Relaxed structures from a DFT study of Al on Si's site at the extrinsic stacking fault on (111) in SiC (F-43m)

They can include metastable forms and reference structures, such as a clean host or a free molecule. Learned potentials proposed many of the starting structures, and made any amorphous part.

A guest at one site (AlC120Si119, charge -1), relaxed in r2SCAN:
240
Lattice="9.2414 -5.3355 0 0 10.671 0 0 0 25.1666" pbc="T T T"
C 4.622 -2.668 1.879
C 7.702 -2.668 1.879
C 0.001 0 1.879
C 3.081 0 1.879
C 6.162 0 1.879
C 1.541 2.668 1.879
C 4.621 2.668 1.879
C 7.702 2.668 1.879
C 0.001 5.336 1.879
C 3.081 5.335 1.879
C 6.162 5.335 1.879
C 1.541 8.003 1.879
Si 6.162 -3.557 2.509
Si 1.541 -0.889 2.509
Si 4.621 -0.889 2.509
Si 7.702 -0.889 2.509
Si 0.001 1.778 2.509
Si 3.081 1.778 2.509
Si 6.162 1.779 2.509
Si 1.541 4.446 2.509
Si 4.622 4.446 2.509
Si 7.702 4.446 2.509
Si 0.001 7.114 2.509
Si 3.081 7.114 2.509
C 6.162 -3.557 4.393
C 1.541 -0.889 4.393
C 4.621 -0.889 4.392
C 7.702 -0.89 4.392
C 0.001 1.778 4.393
C 3.081 1.778 4.393
C 6.162 1.779 4.392
C 1.541 4.446 4.392
C 4.622 4.447 4.392
C 7.702 4.446 4.393
C 0.001 7.114 4.393
C 3.081 7.114 4.392
Si 7.703 -4.447 5.027
Si 3.081 -1.778 5.025
Si 6.161 -1.778 5.024
Si 1.541 0.889 5.027
Si 4.622 0.89 5.024
Si 7.702 0.889 5.024
Si 0.001 3.557 5.025
Si 3.082 3.557 5.024
Si 6.162 3.557 5.025
Si 1.541 6.224 5.024
Si 4.621 6.225 5.024
Si 0.001 8.893 5.027
C 7.702 -4.446 6.908
C 3.081 -1.778 6.906
C 6.16 -1.778 6.905
C 1.541 0.889 6.908
C 4.623 0.89 6.905
C 7.702 0.888 6.905
C 0.001 3.557 6.906
C 3.083 3.558 6.905
C 6.162 3.557 6.906
C 1.541 6.223 6.905
C 4.62 6.226 6.905
C 0.001 8.893 6.908
Si 4.62 -2.667 7.541
Si 7.7 -2.667 7.54
Si 3.083 0.001 7.54
Si 6.162 0 7.539
Si 1.543 2.668 7.54
Si 4.622 2.668 7.541
Si 7.702 2.666 7.54
Si 0.001 5.334 7.541
Si 3.081 5.336 7.539
Si 6.16 5.337 7.54
Si 1.54 8.002 7.54
Si 0.001 0 7.552
C 4.62 -2.667 9.422
C 7.697 -2.665 9.415
C 0.001 0 9.432
C 3.086 0.002 9.415
C 6.161 0 9.42
C 1.545 2.671 9.415
C 4.622 2.668 9.422
C 7.701 2.663 9.415
C 0.001 5.335 9.422
C 3.081 5.336 9.42
C 6.157 5.338 9.415
C 1.541 7.998 9.415
Si 6.163 -3.558 10.058
Si 1.551 -0.895 10.068
Si 4.622 -0.888 10.06
Si 7.7 -0.889 10.06
Si 0.001 1.791 10.068
Si 3.079 1.778 10.058
Si 6.162 1.777 10.06
Si 1.542 4.447 10.06
Si 4.62 4.447 10.06
Si 7.691 4.44 10.068
Si 0.001 7.116 10.058
Si 3.081 7.113 10.06
C 6.165 -3.559 11.947
C 1.617 -0.933 11.918
C 3.077 1.777 11.947
C 0 1.867 11.918
C 7.625 4.403 11.918
C 0 7.118 11.947
C 4.637 -0.891 11.95
C 7.696 -0.874 11.95
C 6.151 1.766 11.95
C 4.605 4.444 11.95
C 1.546 4.461 11.95
C 3.091 7.102 11.95
Si 4.626 -2.67 12.569
Si 7.714 -2.661 12.563
Al 0 0 12.565
Si 3.08 -0.014 12.563
Si 6.161 0 12.573
Si 1.528 2.675 12.563
Si 4.616 2.665 12.569
Si 7.69 2.675 12.563
Si 0 5.341 12.569
Si 3.081 5.336 12.573
Si 6.162 5.322 12.563
Si 1.552 8.011 12.563
C 4.622 -2.668 14.462
C 7.702 -2.668 14.462
C 0 0 14.548
C 3.08 0 14.462
C 6.161 0 14.464
C 1.54 2.668 14.462
C 4.62 2.667 14.462
C 7.702 2.668 14.462
C 0 5.337 14.462
C 3.081 5.336 14.464
C 6.162 5.336 14.462
C 1.54 8.004 14.462
Si 7.712 -4.452 15.098
Si 3.078 -1.777 15.088
Si 6.164 -1.78 15.088
Si 1.53 0.883 15.098
Si 4.618 0.888 15.088
Si 7.701 0.893 15.088
Si 0 3.555 15.088
Si 3.078 3.555 15.088
Si 6.163 3.558 15.088
Si 1.54 6.228 15.088
Si 4.624 6.223 15.088
Si 0 8.905 15.098
C 7.693 -4.441 17.002
C 3.08 -1.778 16.989
C 6.16 -1.778 16.989
C 1.549 0.894 17.002
C 4.622 0.89 16.989
C 7.701 0.888 16.989
C 0 3.556 16.989
C 3.082 3.558 16.989
C 6.162 3.558 16.989
C 1.541 6.224 16.989
C 4.62 6.225 16.989
C 0 8.882 17.001
Si 4.62 -2.667 17.608
Si 7.699 -2.668 17.612
Si 0 0 17.604
Si 3.082 0.002 17.612
Si 6.161 0 17.608
Si 1.542 2.668 17.612
Si 4.622 2.668 17.608
Si 7.703 2.666 17.612
Si 0 5.334 17.608
Si 3.081 5.336 17.608
Si 6.16 5.337 17.612
Si 1.539 8.002 17.612
C 4.622 -2.668 19.502
C 7.701 -2.666 19.505
C 0 0 19.502
C 3.083 -0.001 19.505
C 6.161 0 19.502
C 1.541 2.67 19.505
C 4.62 2.667 19.502
C 7.7 2.667 19.505
C 0 5.336 19.502
C 3.081 5.336 19.502
C 6.159 5.334 19.505
C 1.542 8.002 19.505
Si 6.162 -3.557 20.126
Si 1.54 -0.889 20.126
Si 4.622 -0.89 20.126
Si 7.702 -0.888 20.126
Si 0 1.778 20.126
Si 3.08 1.778 20.126
Si 6.16 1.778 20.126
Si 1.54 4.447 20.126
Si 4.62 4.446 20.126
Si 7.702 4.446 20.126
Si 0 7.114 20.126
Si 3.082 7.114 20.126
C 6.161 -3.557 22.018
C 1.541 -0.889 22.018
C 4.622 -0.89 22.018
C 7.702 -0.889 22.018
C 0 1.779 22.018
C 3.081 1.778 22.018
C 6.161 1.778 22.018
C 1.541 4.447 22.018
C 4.62 4.446 22.018
C 7.701 4.446 22.018
C 0 7.114 22.018
C 3.082 7.114 22.018
Si 7.702 -4.446 22.643
Si 3.081 -1.779 22.643
Si 6.162 -1.779 22.643
Si 1.541 0.889 22.643
Si 4.621 0.889 22.643
Si 7.702 0.89 22.643
Si 0 3.557 22.643
Si 3.081 3.557 22.643
Si 6.161 3.557 22.643
Si 1.541 6.225 22.643
Si 4.621 6.224 22.643
Si 0 8.893 22.643
C 7.702 -4.446 24.532
C 3.081 -1.779 24.532
C 6.162 -1.779 24.532
C 1.541 0.889 24.532
C 4.621 0.889 24.532
C 7.702 0.889 24.532
C 0.001 3.557 24.532
C 3.081 3.557 24.532
C 6.161 3.557 24.532
C 1.541 6.225 24.532
C 4.622 6.225 24.532
C 0.001 8.893 24.532
Si 4.622 -2.668 25.159
Si 7.702 -2.668 25.159
Si 0.001 0 25.159
Si 3.081 0 25.159
Si 6.162 0 25.159
Si 1.541 2.668 25.159
Si 4.621 2.668 25.159
Si 7.702 2.668 25.159
Si 0.001 5.336 25.159
Si 3.081 5.335 25.159
Si 6.162 5.335 25.159
Si 1.541 8.003 25.159

A guest at one site (AlC120Si119, charge -1), relaxed in r2SCAN:
240
Lattice="9.2414 -5.3355 0 0 10.671 0 0 0 25.1666" pbc="T T T"
C 4.621 -2.668 1.88
C 7.702 -2.668 1.881
C 0 0 1.881
C 3.081 0 1.881
C 6.162 0 1.88
C 1.541 2.668 1.881
C 4.621 2.667 1.881
C 7.701 2.668 1.88
C 0.001 5.336 1.88
C 3.081 5.336 1.88
C 6.161 5.335 1.88
C 1.541 8.004 1.881
Si 6.162 -3.557 2.507
Si 1.541 -0.889 2.508
Si 4.621 -0.889 2.508
Si 7.702 -0.889 2.507
Si 0.001 1.778 2.508
Si 3.081 1.778 2.508
Si 6.161 1.778 2.507
Si 1.541 4.446 2.508
Si 4.621 4.446 2.507
Si 7.701 4.446 2.508
Si 0.001 7.114 2.507
Si 3.081 7.114 2.507
C 6.162 -3.557 4.393
C 1.541 -0.889 4.394
C 4.621 -0.889 4.394
C 7.702 -0.89 4.393
C 0.001 1.778 4.394
C 3.081 1.778 4.394
C 6.161 1.778 4.393
C 1.541 4.446 4.394
C 4.621 4.446 4.393
C 7.701 4.446 4.394
C 0 7.114 4.393
C 3.081 7.114 4.393
Si 7.702 -4.446 5.024
Si 3.081 -1.778 5.024
Si 6.162 -1.779 5.024
Si 1.541 0.889 5.025
Si 4.621 0.889 5.024
Si 7.702 0.889 5.022
Si 0.001 3.557 5.024
Si 3.081 3.557 5.024
Si 6.161 3.557 5.024
Si 1.541 6.225 5.024
Si 4.621 6.225 5.022
Si 0 8.893 5.024
C 7.702 -4.446 6.908
C 3.081 -1.778 6.908
C 6.162 -1.779 6.907
C 1.541 0.889 6.909
C 4.621 0.889 6.908
C 7.702 0.889 6.905
C 0.001 3.557 6.908
C 3.081 3.557 6.908
C 6.161 3.557 6.907
C 1.541 6.225 6.907
C 4.621 6.225 6.905
C 0 8.893 6.908
Si 4.621 -2.669 7.538
Si 7.702 -2.668 7.54
Si 0.001 0 7.541
Si 3.081 0 7.541
Si 6.162 0 7.538
Si 1.541 2.668 7.541
Si 4.621 2.667 7.54
Si 7.701 2.667 7.538
Si 0 5.336 7.538
Si 3.081 5.336 7.538
Si 6.16 5.336 7.538
Si 1.541 8.004 7.54
C 7.702 -2.668 9.421
C 0 0 9.422
C 3.082 0 9.422
C 6.163 0 9.418
C 1.541 2.669 9.422
C 4.62 2.667 9.421
C 7.7 2.666 9.418
C -0.001 5.337 9.418
C 3.082 5.337 9.418
C 6.159 5.336 9.418
C 1.541 8.004 9.421
C 4.622 8.001 9.418
Si 6.162 -3.558 10.059
Si 1.541 -0.888 10.065
Si 4.625 -0.891 10.056
Si 7.703 -0.89 10.059
Si 0.001 1.778 10.065
Si 3.08 1.778 10.065
Si 6.16 1.777 10.059
Si 4.62 4.446 10.059
Si 7.698 4.444 10.056
Si 1.541 4.45 10.056
Si 0 7.115 10.059
Si 3.081 7.115 10.059
C 1.54 -0.887 11.949
C 4.63 -0.894 11.934
C 7.705 -0.89 11.946
C 0.002 1.778 11.949
C 3.079 1.778 11.949
C 6.159 1.776 11.946
C 9.24 1.782 11.947
C 4.617 4.446 11.946
C 7.692 4.441 11.934
C 1.541 4.457 11.934
C 3.082 7.117 11.946
C 6.163 7.111 11.946
Si 4.625 -2.668 12.577
Si 7.706 -2.671 12.58
Si 3.091 -0.006 12.588
Si 6.163 -0.004 12.578
Si 1.541 2.68 12.588
Si 4.616 2.665 12.58
Si 7.697 2.668 12.577
Si 0.003 5.339 12.577
Si 3.078 5.339 12.577
Si 6.159 5.332 12.577
Si 9.231 5.329 12.588
Si 1.541 8.009 12.58
C 3.152 -0.041 14.434
C 1.541 2.75 14.434
C 9.17 5.294 14.434
C 7.706 -2.67 14.462
C 6.176 -0.004 14.461
C 9.238 0.015 14.461
C 4.616 2.665 14.462
C 7.691 2.657 14.461
C 6.146 5.332 14.461
C 3.085 5.351 14.461
C 1.541 8.009 14.462
C 4.632 7.992 14.461
Si 3.094 -1.77 15.083
Si 6.168 -1.782 15.089
Al 1.541 0.889 15.096
Si 4.62 0.873 15.083
Si 7.702 0.889 15.09
Si 0.015 3.564 15.083
Si 3.067 3.564 15.083
Si 6.155 3.553 15.089
Si 9.228 3.566 15.083
Si 1.541 6.232 15.089
Si 4.621 6.225 15.09
Si 7.702 6.209 15.083
C 3.083 -1.777 16.987
C 6.162 -1.779 16.987
C 4.621 0.887 16.987
C 7.702 0.889 16.988
C 0.003 3.558 16.987
C 3.079 3.558 16.987
C 6.161 3.556 16.987
C 9.24 3.559 16.987
C 1.541 6.226 16.987
C 4.621 6.225 16.988
C 7.702 6.222 16.987
C 1.541 0.889 17.078
Si 4.62 -2.666 17.607
Si 7.706 -2.67 17.603
Si 0.012 0.006 17.618
Si 3.07 0.007 17.618
Si 6.159 0 17.607
Si 1.541 2.655 17.618
Si 4.617 2.666 17.603
Si 7.703 2.67 17.607
Si 0.001 5.333 17.607
Si 3.08 5.333 17.607
Si 6.164 5.336 17.607
Si 1.541 8.008 17.603
C 4.623 -2.668 19.502
C 7.703 -2.668 19.5
C 3.09 -0.005 19.517
C 6.163 -0.001 19.502
C 1.541 2.678 19.517
C 4.62 2.667 19.5
C 7.7 2.668 19.502
C 0.001 5.337 19.502
C 3.08 5.337 19.502
C 6.16 5.334 19.502
C 9.233 5.33 19.517
C 1.541 8.005 19.5
Si 6.163 -3.558 20.122
Si 1.541 -0.887 20.127
Si 4.623 -0.89 20.13
Si 7.703 -0.89 20.122
Si 0.002 1.778 20.127
Si 3.08 1.778 20.127
Si 6.16 1.778 20.122
Si 1.541 4.449 20.13
Si 4.62 4.446 20.122
Si 7.7 4.445 20.13
Si 0.001 7.116 20.122
Si 3.081 7.116 20.122
C 6.162 -3.558 22.017
C 1.541 -0.89 22.021
C 4.625 -0.891 22.023
C 7.703 -0.89 22.017
C 0 1.779 22.021
C 3.082 1.779 22.021
C 6.161 1.778 22.017
C 4.62 4.446 22.017
C 7.698 4.444 22.023
C 1.541 4.45 22.023
C 0 7.115 22.017
C 3.081 7.115 22.017
Si 7.702 -4.447 22.642
Si 3.082 -1.778 22.642
Si 6.163 -1.78 22.642
Si 1.541 0.889 22.642
Si 4.621 0.888 22.642
Si 7.702 0.889 22.64
Si 0.001 3.558 22.642
Si 3.08 3.558 22.642
Si 6.16 3.556 22.642
Si 1.541 6.227 22.642
Si 4.621 6.225 22.64
Si 0 8.893 22.642
C 7.701 -4.447 24.534
C 3.081 -1.779 24.534
C 6.163 -1.779 24.534
C 1.541 0.889 24.534
C 4.622 0.889 24.534
C 7.702 0.889 24.532
C 0.001 3.557 24.534
C 3.081 3.557 24.534
C 6.16 3.556 24.534
C 1.541 6.226 24.534
C 4.621 6.225 24.532
C 0 8.892 24.534
Si 4.622 -2.668 25.158
Si 7.702 -2.668 25.159
Si 0 0 25.158
Si 3.081 0 25.158
Si 6.162 0 25.158
Si 1.541 2.668 25.158
Si 4.621 2.667 25.159
Si 7.701 2.668 25.158
Si 0.001 5.336 25.158
Si 3.081 5.336 25.158
Si 6.161 5.335 25.158
Si 1.541 8.004 25.159

A guest at one site (AlC120Si119, charge -1), relaxed in r2SCAN:
240
Lattice="9.2414 -5.3355 0 0 10.671 0 0 0 25.1666" pbc="T T T"
C 4.621 -2.669 1.878
C 7.701 -2.668 1.878
C 0.001 0 1.876
C 3.08 0 1.878
C 6.16 0 1.876
C 1.54 2.667 1.878
C 4.62 2.667 1.878
C 7.701 2.667 1.878
C 0 5.335 1.878
C 3.08 5.334 1.876
C 6.161 5.335 1.878
C 1.54 8.002 1.878
Si 6.161 -3.558 2.511
Si 1.54 -0.89 2.51
Si 4.62 -0.89 2.51
Si 7.699 -0.889 2.509
Si 0 1.778 2.51
Si 3.08 1.778 2.512
Si 6.16 1.778 2.51
Si 1.54 4.445 2.51
Si 4.62 4.445 2.51
Si 7.703 4.446 2.509
Si 0 7.113 2.511
Si 3.08 7.111 2.509
C 6.161 -3.558 4.393
C 1.541 -0.89 4.391
C 4.62 -0.89 4.391
C 7.698 -0.888 4.389
C 0.001 1.778 4.391
C 3.08 1.778 4.393
C 6.16 1.778 4.391
C 1.54 4.445 4.391
C 4.621 4.445 4.391
C 7.705 4.448 4.389
C 0 7.113 4.393
C 3.08 7.109 4.389
Si 7.703 -4.446 5.026
Si 6.159 -1.778 5.026
Si 9.237 -1.777 5.022
Si 1.541 0.889 5.031
Si 4.62 0.889 5.031
Si 7.699 0.89 5.026
Si 3.08 3.555 5.031
Si 6.165 3.559 5.022
Si 1.54 6.222 5.026
Si 4.621 6.222 5.026
Si 0.002 8.893 5.026
Si 3.08 8.887 5.022
C 7.704 -4.444 6.908
C 6.158 -1.778 6.908
C 9.233 -1.774 6.894
C 1.542 0.889 6.909
C 4.619 0.889 6.909
C 7.699 0.891 6.908
C 3.08 3.555 6.91
C 6.17 3.561 6.895
C 1.539 6.221 6.908
C 4.622 6.221 6.908
C 0.003 8.893 6.908
C 3.08 8.882 6.894
Si 7.699 -2.664 7.54
Si 0.005 0.002 7.542
Si 3.08 -0.013 7.55
Si 6.156 0.002 7.542
Si 9.237 -0.001 7.54
Si 1.529 2.673 7.55
Si 4.631 2.673 7.55
Si 7.703 2.671 7.54
Si 3.081 5.329 7.542
Si 6.165 5.335 7.54
Si 1.543 7.999 7.54
Si 4.618 7.999 7.54
C 7.686 -2.664 9.425
C 3.081 -0.083 9.396
C 0.005 0.002 9.425
C 6.156 0.002 9.425
C 9.231 0.01 9.425
C 1.469 2.708 9.396
C 4.692 2.709 9.396
C 7.716 2.671 9.425
C 3.081 5.33 9.425
C 6.172 5.346 9.425
C 1.536 7.988 9.425
C 4.625 7.988 9.425
Si 1.555 -0.897 10.045
Si 4.607 -0.897 10.046
Si 0.001 1.794 10.045
Si 6.16 1.794 10.046
Si 1.527 4.437 10.046
Si 4.634 4.437 10.045
Si 6.161 -3.557 10.053
Si 7.695 -0.886 10.052
Al 3.081 1.778 10.058
Si 7.708 4.449 10.052
Si 0 7.113 10.053
Si 3.081 7.106 10.052
C 1.543 -0.89 11.95
C 4.619 -0.89 11.95
C 7.7 -0.889 11.95
C 0.001 1.78 11.95
C 6.16 1.78 11.95
C 1.539 4.444 11.949
C 4.623 4.444 11.95
C 7.702 4.446 11.95
C 3.081 7.113 11.95
C 6.161 -3.557 11.951
C 3.081 1.778 12.04
C 0 7.113 11.951
Si 4.62 -2.666 12.569
Si 7.704 -2.669 12.569
Si 0.004 0.002 12.565
Si 3.081 0.013 12.58
Si 6.157 0.002 12.565
Si 1.552 2.661 12.58
Si 4.61 2.661 12.58
Si 7.699 2.667 12.569
Si 0.002 5.333 12.569
Si 3.081 5.331 12.565
Si 6.159 5.333 12.569
Si 1.541 8.005 12.569
C 7.7 -2.667 14.464
C 0.001 0 14.462
C 3.081 -0.011 14.479
C 6.16 0 14.462
C 9.24 0 14.464
C 1.532 2.672 14.478
C 4.63 2.672 14.479
C 7.702 2.669 14.464
C 3.081 5.334 14.462
C 6.163 5.335 14.464
C 1.541 8.001 14.464
C 4.62 8.001 14.464
Si 7.702 -4.446 15.089
Si 6.16 -1.779 15.089
Si 9.239 -1.778 15.096
Si 1.542 0.89 15.093
Si 4.619 0.89 15.093
Si 7.7 0.89 15.089
Si 3.081 3.555 15.093
Si 6.163 3.558 15.097
Si 1.54 6.223 15.089
Si 4.621 6.223 15.089
Si 0.001 8.893 15.09
Si 3.081 8.89 15.096
C 7.702 -4.446 16.989
C 6.16 -1.779 16.989
C 9.238 -1.777 16.994
C 1.54 0.888 16.992
C 4.621 0.888 16.993
C 7.701 0.889 16.989
C 3.081 3.557 16.993
C 6.164 3.558 16.994
C 1.54 6.223 16.989
C 4.621 6.223 16.989
C 0.001 8.892 16.989
C 3.081 8.888 16.994
Si 7.7 -2.668 17.612
Si 0 0 17.611
Si 3.081 -0.002 17.611
Si 6.161 0 17.611
Si 9.24 0 17.612
Si 1.539 2.668 17.611
Si 4.622 2.668 17.611
Si 7.702 2.668 17.612
Si 3.081 5.335 17.611
Si 6.162 5.336 17.612
Si 1.54 8.001 17.612
Si 4.621 8.001 17.612
C 4.621 -2.669 19.503
C 7.7 -2.669 19.503
C 3.08 -0.001 19.502
C 6.161 -0.001 19.502
C 1.54 2.667 19.502
C 4.621 2.667 19.503
C 7.702 2.667 19.503
C 0 5.336 19.503
C 3.081 5.335 19.502
C 6.161 5.336 19.503
C 1.54 8.002 19.503
C 0 10.67 19.502
Si 6.161 -3.558 20.129
Si 1.54 -0.89 20.128
Si 4.621 -0.89 20.128
Si 7.701 -0.89 20.128
Si 0 1.778 20.128
Si 3.081 1.778 20.127
Si 6.161 1.778 20.128
Si 1.54 4.446 20.128
Si 4.621 4.446 20.128
Si 7.701 4.446 20.128
Si 0 7.113 20.129
Si 3.081 7.113 20.128
C 6.161 -3.558 22.017
C 1.54 -0.89 22.017
C 4.621 -0.89 22.017
C 7.701 -0.89 22.017
C 0 1.778 22.017
C 3.08 1.778 22.016
C 6.161 1.778 22.017
C 1.54 4.446 22.017
C 4.621 4.446 22.017
C 7.701 4.445 22.017
C 0 7.113 22.017
C 3.08 7.113 22.017
Si 7.701 -4.447 22.644
Si 3.08 -1.779 22.644
Si 6.161 -1.779 22.644
Si 1.54 0.889 22.644
Si 4.621 0.889 22.644
Si 7.701 0.888 22.644
Si 0 3.556 22.644
Si 3.08 3.556 22.644
Si 6.161 3.556 22.644
Si 1.54 6.224 22.644
Si 4.621 6.224 22.644
Si 0 8.892 22.644
C 7.701 -4.447 24.531
C 3.08 -1.779 24.531
C 6.161 -1.779 24.531
C 1.54 0.889 24.53
C 4.62 0.889 24.53
C 7.701 0.888 24.531
C 0 3.556 24.531
C 3.08 3.556 24.53
C 6.161 3.556 24.531
C 1.54 6.224 24.531
C 4.621 6.224 24.531
C 0 8.892 24.531
Si 4.621 -2.669 25.161
Si 7.701 -2.669 25.161
Si 0 -0.001 25.16
Si 3.08 -0.001 25.161
Si 6.16 -0.001 25.16
Si 1.54 2.667 25.161
Si 4.62 2.667 25.161
Si 7.701 2.667 25.161
Si 0 5.335 25.161
Si 3.08 5.334 25.16
Si 6.161 5.335 25.161
Si 1.54 8.002 25.161

A guest at one site (AlC120Si119, charge -1), relaxed in r2SCAN:
240
Lattice="9.2414 -5.3355 0 0 10.671 0 0 0 25.1666" pbc="T T T"
C 4.622 -2.669 1.882
C 7.701 -2.668 1.882
C 0 0 1.882
C 3.08 0 1.882
C 6.161 0 1.881
C 1.54 2.668 1.882
C 4.619 2.667 1.882
C 7.701 2.668 1.882
C 0 5.337 1.882
C 3.08 5.335 1.881
C 6.16 5.335 1.882
C 1.54 8.003 1.882
Si 6.161 -3.557 2.507
Si 1.54 -0.889 2.507
Si 4.621 -0.89 2.507
Si 7.701 -0.889 2.507
Si 0 1.779 2.507
Si 3.08 1.778 2.507
Si 6.16 1.778 2.507
Si 1.54 4.447 2.507
Si 4.62 4.446 2.507
Si 7.701 4.446 2.507
Si 0 7.115 2.507
Si 3.081 7.114 2.507
C 6.161 -3.557 4.396
C 1.54 -0.889 4.396
C 4.621 -0.89 4.395
C 7.701 -0.889 4.395
C 0 1.778 4.396
C 3.08 1.778 4.396
C 6.16 1.778 4.395
C 1.54 4.446 4.395
C 4.62 4.446 4.395
C 7.701 4.446 4.396
C 0 7.114 4.396
C 3.081 7.114 4.395
Si 7.701 -4.446 5.023
Si 3.08 -1.779 5.023
Si 6.161 -1.779 5.023
Si 1.54 0.889 5.023
Si 4.62 0.889 5.023
Si 7.701 0.889 5.023
Si 0 3.557 5.023
Si 3.08 3.557 5.023
Si 6.161 3.557 5.023
Si 1.54 6.225 5.023
Si 4.621 6.224 5.023
Si 0 8.893 5.023
C 7.701 -4.447 6.91
C 3.08 -1.779 6.909
C 6.161 -1.779 6.909
C 1.54 0.889 6.91
C 4.62 0.889 6.909
C 7.701 0.889 6.909
C 0 3.557 6.909
C 3.08 3.557 6.909
C 6.161 3.557 6.909
C 1.54 6.225 6.909
C 4.621 6.224 6.909
C 0 8.893 6.91
Si 4.621 -2.668 7.538
Si 7.701 -2.668 7.539
Si 0 0 7.54
Si 3.08 0 7.539
Si 6.161 0 7.538
Si 1.54 2.668 7.539
Si 4.62 2.667 7.538
Si 7.701 2.668 7.539
Si 0 5.336 7.538
Si 3.08 5.335 7.538
Si 6.161 5.335 7.539
Si 1.54 8.003 7.539
C 4.621 -2.668 9.421
C 7.701 -2.668 9.422
C 0 0 9.422
C 3.08 -0.001 9.422
C 6.161 0 9.421
C 1.54 2.668 9.422
C 4.62 2.667 9.421
C 7.701 2.668 9.422
C 0 5.336 9.421
C 3.08 5.335 9.421
C 6.161 5.335 9.422
C 1.54 8.003 9.422
Si 6.161 -3.557 10.059
Si 1.54 -0.889 10.061
Si 4.621 -0.89 10.058
Si 7.701 -0.889 10.058
Si 0 1.778 10.061
Si 3.08 1.778 10.059
Si 6.16 1.778 10.058
Si 1.54 4.447 10.058
Si 4.62 4.445 10.058
Si 7.702 4.446 10.061
Si 0 7.114 10.059
Si 3.081 7.114 10.058
C 6.161 -3.558 11.946
C 1.54 -0.889 11.948
C 4.622 -0.891 11.944
C 7.702 -0.888 11.944
C 0 1.778 11.948
C 3.08 1.778 11.946
C 6.159 1.778 11.944
C 1.54 4.448 11.944
C 4.619 4.445 11.944
C 7.702 4.446 11.948
C 0 7.114 11.946
C 3.082 7.113 11.944
Si 4.622 -2.669 12.578
Si 7.702 -2.666 12.578
Si 0 0 12.59
Si 3.082 -0.002 12.578
Si 6.161 0 12.577
Si 1.54 2.669 12.578
Si 4.62 2.667 12.578
Si 7.699 2.667 12.578
Si 0 5.336 12.578
Si 3.08 5.335 12.577
Si 6.16 5.334 12.578
Si 1.542 8.002 12.578
C 4.622 -2.669 14.459
C 7.701 -2.663 14.452
C 0 0 14.469
C 3.085 -0.002 14.452
C 6.161 0 14.457
C 1.541 2.673 14.452
C 4.62 2.667 14.459
C 7.697 2.664 14.452
C 0 5.336 14.459
C 3.08 5.335 14.457
C 6.156 5.333 14.452
C 1.544 8 14.452
Si 7.69 -4.44 15.106
Si 3.079 -1.778 15.095
Si 6.161 -1.777 15.098
Si 1.551 0.895 15.106
Si 4.622 0.888 15.098
Si 7.7 0.889 15.098
Si 0 3.555 15.095
Si 3.08 3.558 15.098
Si 6.162 3.558 15.095
Si 1.542 6.224 15.098
Si 4.62 6.223 15.098
Si 0 8.88 15.106
C 7.625 -4.403 16.955
C 3.077 -1.777 16.985
C 6.151 -1.766 16.988
C 1.616 0.933 16.955
C 4.636 0.891 16.988
C 7.695 0.874 16.988
C 0 3.553 16.985
C 3.09 3.569 16.988
C 6.164 3.559 16.985
C 1.546 6.21 16.988
C 4.605 6.227 16.988
C 0 8.805 16.955
Si 4.616 -2.665 17.607
Si 7.689 -2.675 17.601
Al 0 0 17.603
Si 3.08 0.014 17.601
Si 6.161 0 17.611
Si 1.552 2.66 17.601
Si 4.626 2.67 17.607
Si 7.713 2.661 17.601
Si 0 5.329 17.607
Si 3.08 5.335 17.611
Si 6.161 5.349 17.601
Si 1.528 7.997 17.601
C 4.62 -2.667 19.5
C 7.701 -2.668 19.5
C 3.08 0 19.5
C 6.161 0 19.503
C 1.54 2.667 19.5
C 4.621 2.668 19.5
C 7.701 2.668 19.5
C 0 5.334 19.5
C 3.08 5.335 19.503
C 6.161 5.335 19.5
C 1.54 8.004 19.5
C 0 0 19.586
Si 6.163 -3.558 20.12
Si 1.528 -0.883 20.132
Si 4.617 -0.888 20.122
Si 7.701 -0.893 20.122
Si 0 1.765 20.132
Si 3.078 1.777 20.12
Si 6.164 1.781 20.122
Si 1.539 4.442 20.122
Si 4.624 4.447 20.122
Si 7.713 4.453 20.132
Si 0 7.117 20.12
Si 3.077 7.116 20.122
C 6.161 -3.557 22.017
C 1.549 -0.894 22.031
C 4.621 -0.89 22.018
C 7.701 -0.888 22.018
C 0 1.788 22.031
C 3.08 1.778 22.017
C 6.159 1.778 22.018
C 1.539 4.447 22.018
C 4.62 4.445 22.018
C 7.692 4.441 22.031
C 0 7.115 22.017
C 3.081 7.114 22.018
Si 7.702 -4.447 22.642
Si 3.082 -1.78 22.645
Si 6.162 -1.779 22.638
Si 1.538 0.888 22.642
Si 4.62 0.889 22.638
Si 7.701 0.89 22.638
Si 0 3.559 22.645
Si 3.079 3.556 22.638
Si 6.159 3.556 22.645
Si 1.54 6.226 22.638
Si 4.621 6.224 22.638
Si 0 8.894 22.642
C 7.7 -4.446 24.536
C 3.083 -1.78 24.538
C 6.161 -1.779 24.533
C 1.54 0.889 24.536
C 4.62 0.889 24.533
C 7.701 0.89 24.533
C 0 3.561 24.538
C 3.079 3.557 24.533
C 6.157 3.555 24.538
C 1.54 6.225 24.533
C 4.621 6.224 24.533
C 0 8.892 24.536
Si 4.622 -2.669 25.158
Si 7.701 -2.667 25.157
Si 0 0 25.157
Si 3.08 -0.001 25.157
Si 6.161 0 25.155
Si 1.539 2.668 25.157
Si 4.619 2.667 25.158
Si 7.7 2.668 25.157
Si 0 5.337 25.158
Si 3.08 5.335 25.155
Si 6.16 5.335 25.157
Si 1.541 8.003 25.157
